Relaxed structures from a DFT study of BH2Cl adsorbed on W(110)

They can include metastable forms and reference structures, such as a clean host or a free molecule. Learned potentials proposed many of the starting structures, and made any amorphous part.

A slab (BClH2W64), relaxed in rev-vdW-DF2 with the first 32 atoms held:
68
Lattice="10.9878 0 0 -3.6626 10.3594 0 0 0 22.5" pbc="T T F"
W 0 0 6
W 2.747 0 6
W 5.494 0 6
W 8.241 0 6
W -0.916 2.59 6
W 1.831 2.59 6
W 4.578 2.59 6
W 7.325 2.59 6
W -1.831 5.18 6
W 0.916 5.18 6
W 3.663 5.18 6
W 6.41 5.18 6
W -2.747 7.769 6
W 0 7.769 6
W 2.747 7.769 6
W 5.494 7.769 6
W 0.916 1.295 8.243
W 3.663 1.295 8.243
W 6.41 1.295 8.243
W 9.156 1.295 8.243
W 0 3.885 8.243
W 2.747 3.885 8.243
W 5.494 3.885 8.243
W 8.241 3.885 8.243
W -0.916 6.475 8.243
W 1.831 6.475 8.243
W 4.578 6.475 8.243
W 7.325 6.475 8.243
W -1.831 9.064 8.243
W 0.916 9.064 8.243
W 3.663 9.064 8.243
W 6.41 9.064 8.243
W 5.493 0.001 10.491
W 10.979 0.005 10.495
W 1.827 2.595 10.495
W 4.577 2.591 10.484
W 7.333 2.579 10.495
W 10.064 2.593 10.495
W -1.821 5.178 10.492
W 0.931 5.186 10.472
W 3.667 5.178 10.489
W 6.413 5.175 10.487
W -0.002 7.769 10.494
W 2.749 7.771 10.497
W 5.497 7.767 10.488
W 8.239 7.769 10.482
W -0.916 10.358 10.485
W 4.578 10.352 10.485
W 0.961 1.269 12.643
W 6.392 1.289 12.643
W -0.916 6.491 12.638
W 6.416 9.042 12.646
W 3.662 9.056 12.649
W 3.666 1.292 12.659
W 9.162 1.278 12.736
W 0.023 3.866 12.696
W 2.758 3.881 12.662
W 5.477 3.885 12.663
W 8.182 3.926 12.691
W 1.831 6.47 12.652
W 4.578 6.469 12.657
W 7.324 6.481 12.66
W -1.832 9.064 12.659
W 0.919 9.062 12.662
B 9.554 3.105 14.318
H -0.334 3.681 14.637
H 8.523 3.817 14.62
Cl 9.384 1.488 15.271

A slab (BClH2W64), relaxed in rev-vdW-DF2 with the first 32 atoms held:
68
Lattice="10.9878 0 0 -3.6626 10.3594 0 0 0 22.5" pbc="T T F"
W 0 0 6
W 2.747 0 6
W 5.494 0 6
W 8.241 0 6
W -0.916 2.59 6
W 1.831 2.59 6
W 4.578 2.59 6
W 7.325 2.59 6
W -1.831 5.18 6
W 0.916 5.18 6
W 3.663 5.18 6
W 6.41 5.18 6
W -2.747 7.769 6
W 0 7.769 6
W 2.747 7.769 6
W 5.494 7.769 6
W 0.916 1.295 8.243
W 3.663 1.295 8.243
W 6.41 1.295 8.243
W 9.156 1.295 8.243
W 0 3.885 8.243
W 2.747 3.885 8.243
W 5.494 3.885 8.243
W 8.241 3.885 8.243
W -0.916 6.475 8.243
W 1.831 6.475 8.243
W 4.578 6.475 8.243
W 7.325 6.475 8.243
W -1.831 9.064 8.243
W 0.916 9.064 8.243
W 3.663 9.064 8.243
W 6.41 9.064 8.243
W 2.747 0 10.49
W 5.493 0.002 10.494
W 10.982 0.002 10.493
W 1.828 2.595 10.493
W 4.577 2.592 10.486
W 7.333 2.58 10.492
W 10.063 2.597 10.493
W -1.819 5.176 10.492
W 0.928 5.186 10.473
W 3.666 5.178 10.488
W 6.417 5.175 10.488
W -0.002 7.77 10.494
W 2.747 7.769 10.495
W 5.496 7.767 10.488
W 8.239 7.77 10.486
W 4.577 10.345 10.473
W 0.96 1.263 12.647
W 6.397 1.287 12.643
W 5.471 3.881 12.643
W -0.912 6.489 12.643
W 7.322 6.497 12.643
W 3.665 1.288 12.664
W 9.172 1.288 12.702
W 0.012 3.872 12.703
W 2.746 3.878 12.658
W 8.213 3.905 12.712
W 1.833 6.466 12.651
W 4.58 6.473 12.654
W -1.824 9.065 12.664
W 0.921 9.06 12.664
W 3.671 9.066 12.651
W 6.416 9.067 12.658
B 9.608 2.918 14.326
H 9.499 1.678 14.637
H -0.247 3.434 14.637
Cl 8.264 3.868 15.292
